Relaxed structures: Fm-3m PaN(100) on Pm-3m HfRu(100)

4 cells of PaN(100) on 5 of HfRu(100), with [01-1] along [012]; the film is strained by +3.1% and +3.1% in the plane and −2.6% along its normal. The learned potential PET-MAD placed the film on the substrate, for up to three pairs of terminations. DFT then relaxed up to 6 Å on each side of the interface, with the rest of the substrate held and the rest of the film rigid, and the same atoms of each slab alone.

The interface (20 Hf, 20 N, 20 Pa and 20 Ru atoms), relaxed in r2SCAN+rVV10:
80
Lattice="3.2194 6.4389 0 -6.4389 3.2194 0 0 0 35.84" pbc="T T F"
Hf -6.436 3.223 6.516
Hf -3.217 3.223 6.516
Hf 0.003 3.223 6.516
Hf -3.217 6.442 6.516
Hf 0.003 6.442 6.516
Ru -1.609 1.608 8.055
Ru -4.829 4.827 8.055
Ru -1.609 4.827 8.055
Ru 1.61 4.827 8.055
Ru -1.609 8.047 8.055
Hf -6.436 3.219 9.743
Hf -3.217 3.219 9.743
Hf 0.003 3.219 9.743
Hf -3.217 6.439 9.743
Hf 0.003 6.439 9.743
Ru -1.61 1.61 11.346
Ru -4.829 4.829 11.346
Ru -1.61 4.829 11.346
Ru 1.61 4.829 11.346
Ru -1.61 8.049 11.346
Hf -0.001 0 12.968
Hf -3.216 3.218 12.969
Hf 0.001 3.224 12.969
Hf -3.221 6.435 12.969
Hf -0.005 6.44 12.969
Ru -1.591 1.616 14.565
Ru -4.825 4.809 14.565
Ru -1.611 4.829 14.55
Ru 1.603 4.848 14.565
Ru -1.63 8.043 14.566
Hf -3.21 3.121 16.195
Hf 0.097 3.229 16.194
Hf -3.32 6.427 16.192
Hf 3.217 6.439 16.218
Hf -0.011 6.538 16.192
Ru -1.608 4.832 17.551
Ru -1.309 1.833 17.771
Ru -4.607 4.52 17.773
Ru 1.383 5.135 17.77
Ru -1.925 7.822 17.775
Pa 1.599 3.215 19.619
Pa -0.012 8.033 19.617
Pa 3.211 6.433 19.719
Pa -1.625 4.815 19.806
N -0.834 2.33 19.878
N -4.11 4.032 19.879
N 0.871 5.611 19.878
N -2.416 7.31 19.88
N 1.598 3.211 22.073
N -1.622 4.818 22.092
N 3.208 6.427 22.109
N -0.012 8.04 22.073
Pa -0.819 2.392 22.192
Pa -4.049 4.016 22.192
Pa 0.805 5.622 22.192
Pa -2.423 7.247 22.192
N -0.821 2.405 24.589
Pa 1.594 3.21 24.589
N -4.04 4.015 24.589
Pa -1.626 4.82 24.589
N 0.789 5.625 24.589
Pa 3.203 6.43 24.589
N -2.431 7.234 24.589
Pa -0.016 8.039 24.589
Pa -0.832 2.401 26.986
Pa -4.051 4.011 26.986
Pa 0.778 5.62 26.986
Pa -2.442 7.23 26.986
N 1.569 3.216 27.069
N -1.65 4.825 27.069
N 3.179 6.435 27.069
N -0.041 8.045 27.069
Pa 1.572 3.208 29.311
Pa -1.647 4.818 29.311
Pa 3.182 6.428 29.311
Pa -0.038 8.037 29.311
N -0.982 2.422 29.381
N -4.201 4.032 29.381
N 0.628 5.642 29.381
N -2.591 7.251 29.381

The strained slab of Fm-3m PaN(100) alone (20 N and 20 Pa atoms), relaxed in r2SCAN+rVV10:
40
Lattice="3.2194 6.4389 0 -6.4389 3.2194 0 0 0 23.04" pbc="T T F"
N -0.811 2.417 6.675
N -4.007 3.976 6.676
N 0.823 5.586 6.676
N -2.422 7.246 6.676
Pa 1.604 3.209 6.774
Pa -1.608 4.787 6.774
Pa -0.005 8.038 6.774
Pa -3.218 9.617 6.774
Pa -0.808 2.387 9.136
Pa -4.028 3.996 9.135
N -1.62 4.806 9.072
Pa 0.801 5.607 9.136
N -4.836 6.406 9.072
Pa -2.418 7.216 9.136
N -0.007 8.016 9.073
N -3.23 9.635 9.072
N -0.816 2.387 11.52
N -4.035 3.996 11.52
Pa -1.621 4.801 11.52
N 0.794 5.606 11.52
Pa -4.84 6.411 11.52
N -2.426 7.216 11.52
Pa -0.011 8.021 11.52
Pa -3.23 9.63 11.52
Pa -0.827 2.382 13.917
Pa -4.046 3.992 13.917
Pa 0.783 5.602 13.917
Pa -2.437 7.211 13.917
N 1.574 3.197 14
N -1.645 4.807 14
N 3.184 6.417 14
N -0.035 8.026 14
Pa 1.577 3.19 16.242
Pa -1.642 4.799 16.242
Pa 3.187 6.409 16.242
Pa -0.033 8.019 16.242
N -0.977 2.404 16.312
N -4.196 4.013 16.312
N 0.633 5.623 16.312
N -2.586 7.233 16.312
